Relaxed crystal structures

ScHfN2 (R-3m), relaxed in PBEsol:
{"group": "R-3m", "cell": {"a": 3.168, "c": 15.532}, "sites": [["Sc", "3a", 0, 0, 0], ["Hf", "3b", 0, 0, 0.5], ["N", "6c", 0, 0, 0.2488]]}

BaScHf2N4 (R-3m), relaxed in r2SCAN:
{"group": "R-3m", "cell": {"a": 3.267, "c": 34.941}, "sites": [["Ba", "3a", 0, 0, 0], ["Sc", "3b", 0, 0, 0.5], ["Hf", "6c", 0, 0, 0.2427], ["N", "6c", 0, 0, 0.1296], ["N", "6c", 0, 0, 0.394]]}

BaHfN2 (R-3m), relaxed in r2SCAN:
{"group": "R-3m", "cell": {"a": 3.383, "c": 18.865}, "sites": [["Ba", "3a", 0, 0, 0], ["Hf", "3b", 0, 0, 0.5], ["N", "6c", 0, 0, 0.2277]]}

KScHf3N5 (R3m), relaxed in r2SCAN:
{"group": "R3m", "cell": {"a": 3.228, "c": 42.811}, "sites": [["K", "3a", 0, 0, 0], ["N", "3a", 0, 0, 0.1056], ["Hf", "3a", 0, 0, 0.1957], ["N", "3a", 0, 0, 0.2829], ["Hf", "3a", 0, 0, 0.4057], ["N", "3a", 0, 0, 0.5], ["Hf", "3a", 0, 0, 0.5934], ["N", "3a", 0, 0, 0.716], ["Sc", "3a", 0, 0, 0.8019], ["N", "3a", 0, 0, 0.8931]]}

KScHf3CN4 (R3m), relaxed in r2SCAN:
{"group": "R3m", "cell": {"a": 3.254, "c": 43.05}, "sites": [["K", "3a", 0, 0, 0], ["N", "3a", 0, 0, 0.1048], ["Hf", "3a", 0, 0, 0.1955], ["N", "3a", 0, 0, 0.2832], ["Hf", "3a", 0, 0, 0.4052], ["C", "3a", 0, 0, 0.501], ["Hf", "3a", 0, 0, 0.5942], ["N", "3a", 0, 0, 0.7159], ["Sc", "3a", 0, 0, 0.8009], ["N", "3a", 0, 0, 0.8944]]}

SrScHf2N4 (Imma), relaxed in r2SCAN:
{"group": "Imma", "cell": {"a": 6.711, "b": 6.534, "c": 9.389}, "sites": [["Sr", "4a", 0, 0, 0], ["Hf", "4b", 0, 0, 0.5], ["Sc", "4c", 0.25, 0.25, 0.25], ["Hf", "4d", 0.25, 0.25, 0.75], ["N", "8h", 0, 0.9937, 0.2633], ["N", "8i", 0.2805, 0.25, 0.9934]]}

SrScHf2N4 (C2/m), relaxed in r2SCAN:
{"group": "C2/m", "cell": {"a": 11.124, "b": 3.264, "c": 5.772, "beta": 100.13}, "sites": [["Sr", "2a", 0, 0, 0], ["Sc", "2d", 0, 0.5, 0.5], ["Hf", "4i", 0.248, 0, 0.7439], ["N", "4i", 0.1328, 0, 0.3987], ["N", "4i", 0.3547, 0, 0.1425]]}

CaScHf2N4 (Imma), relaxed in r2SCAN:
{"group": "Imma", "cell": {"a": 6.541, "b": 6.463, "c": 9.195}, "sites": [["Ca", "4a", 0, 0, 0], ["Hf", "4b", 0, 0, 0.5], ["Sc", "4c", 0.25, 0.25, 0.25], ["Hf", "4d", 0.25, 0.25, 0.75], ["N", "8h", 0, 0.9945, 0.2586], ["N", "8i", 0.2704, 0.25, 0.9956]]}

CaScHf2ON3 (P4/nmm), relaxed in r2SCAN:
{"group": "P4/nmm", "origin": 2, "cell": {"a": 3.221, "c": 18.424}, "sites": [["Ca", "2c", 0.25, 0.25, 0.0664], ["N", "2c", 0.25, 0.25, 0.1949], ["Sc", "2c", 0.25, 0.25, 0.3172], ["N", "2c", 0.25, 0.25, 0.4405], ["Hf", "2c", 0.25, 0.25, 0.5642], ["N", "2c", 0.25, 0.25, 0.6834], ["Hf", "2c", 0.25, 0.25, 0.8005], ["O", "2c", 0.25, 0.25, 0.9296]]}

CaScHf2ON3 (P4/nmm), relaxed in PBEsol:
{"group": "P4/nmm", "origin": 2, "cell": {"a": 3.202, "c": 18.309}, "sites": [["Ca", "2c", 0.25, 0.25, 0.0665], ["N", "2c", 0.25, 0.25, 0.1948], ["Sc", "2c", 0.25, 0.25, 0.317], ["N", "2c", 0.25, 0.25, 0.4402], ["Hf", "2c", 0.25, 0.25, 0.564], ["N", "2c", 0.25, 0.25, 0.6834], ["Hf", "2c", 0.25, 0.25, 0.801], ["O", "2c", 0.25, 0.25, 0.9294]]}

Ca3Sc2Hf5N10 (C2/m), relaxed in r2SCAN:
{"group": "C2/m", "cell": {"a": 23.266, "b": 3.239, "c": 6.587, "beta": 97.24}, "sites": [["Ca", "2a", 0, 0, 0], ["Hf", "2c", 0, 0, 0.5], ["N", "4i", 0.501, 0, 0.2715], ["Sc", "4i", 0.5993, 0, 0.7969], ["Hf", "4i", 0.5996, 0, 0.2976], ["N", "4i", 0.1031, 0, 0.0538], ["N", "4i", 0.0963, 0, 0.5399], ["Ca", "4i", 0.2001, 0, 0.5983], ["Hf", "4i", 0.1988, 0, 0.0955], ["N", "4i", 0.6938, 0, 0.3211], ["N", "4i", 0.7011, 0, 0.8695]]}

CaScHf3N5 (C2/m), relaxed in r2SCAN:
{"group": "C2/m", "cell": {"a": 23.126, "b": 3.221, "c": 6.514, "beta": 97.4}, "sites": [["Hf", "2a", 0, 0, 0], ["Hf", "2c", 0, 0, 0.5], ["N", "4i", 0.4997, 0, 0.25], ["Sc", "4i", 0.5991, 0, 0.7954], ["Hf", "4i", 0.5991, 0, 0.2965], ["N", "4i", 0.0992, 0, 0.0482], ["N", "4i", 0.0962, 0, 0.5391], ["Ca", "4i", 0.2001, 0, 0.5971], ["Hf", "4i", 0.1985, 0, 0.0942], ["N", "4i", 0.6934, 0, 0.3203], ["N", "4i", 0.7018, 0, 0.8679]]}

CaScHf3N5 (C2/m), relaxed in PBEsol:
{"group": "C2/m", "cell": {"a": 22.975, "b": 3.202, "c": 6.474, "beta": 97.42}, "sites": [["Hf", "2a", 0, 0, 0], ["Hf", "2c", 0, 0, 0.5], ["N", "4i", 0.4995, 0, 0.2498], ["Sc", "4i", 0.5994, 0, 0.7954], ["Hf", "4i", 0.5992, 0, 0.2967], ["N", "4i", 0.0991, 0, 0.0476], ["N", "4i", 0.0965, 0, 0.54], ["Ca", "4i", 0.2001, 0, 0.597], ["Hf", "4i", 0.1986, 0, 0.0944], ["N", "4i", 0.6937, 0, 0.3214], ["N", "4i", 0.7016, 0, 0.8665]]}

CaScHf3N5 (R3m), relaxed in r2SCAN:
{"group": "R3m", "cell": {"a": 3.223, "c": 40.204}, "sites": [["Ca", "3a", 0, 0, 0], ["N", "3a", 0, 0, 0.1013], ["Hf", "3a", 0, 0, 0.1983], ["N", "3a", 0, 0, 0.2933], ["Hf", "3a", 0, 0, 0.4025], ["N", "3a", 0, 0, 0.5004], ["Hf", "3a", 0, 0, 0.5976], ["N", "3a", 0, 0, 0.7066], ["Sc", "3a", 0, 0, 0.8011], ["N", "3a", 0, 0, 0.8979]]}

CaScHf3N5 (P63mc), relaxed in r2SCAN:
{"group": "P6_3mc", "cell": {"a": 3.223, "c": 27.065}, "sites": [["Ca", "2b", "1/3", "2/3", 0], ["N", "2b", "1/3", "2/3", 0.5583], ["Hf", "2a", 0, 0, 0.1021], ["N", "2b", "1/3", "2/3", 0.1493], ["Sc", "2b", "1/3", "2/3", 0.6988], ["N", "2a", 0, 0, 0.2478], ["Hf", "2b", "1/3", "2/3", 0.2923], ["N", "2b", "1/3", "2/3", 0.8449], ["Hf", "2b", "1/3", "2/3", 0.3979], ["N", "2a", 0, 0, 0.4388]]}

CaScHf3N5 (C2/m), relaxed in r2SCAN:
{"group": "C2/m", "cell": {"a": 26.877, "b": 3.223, "c": 5.579, "beta": 94.01}, "sites": [["Ca", "2a", 0, 0, 0], ["Ca", "2d", 0, 0.5, 0.5], ["Sc", "4i", 0.2026, 0, 0.4017], ["Hf", "4i", 0.1031, 0, 0.7001], ["Hf", "4i", 0.2984, 0, 0.0998], ["Hf", "4i", 0.3958, 0, 0.798], ["N", "4i", 0.06, 0, 0.3534], ["N", "4i", 0.153, 0, 0.0494], ["N", "4i", 0.2497, 0, 0.7548], ["N", "4i", 0.3474, 0, 0.4465], ["N", "4i", 0.44, 0, 0.1466]]}
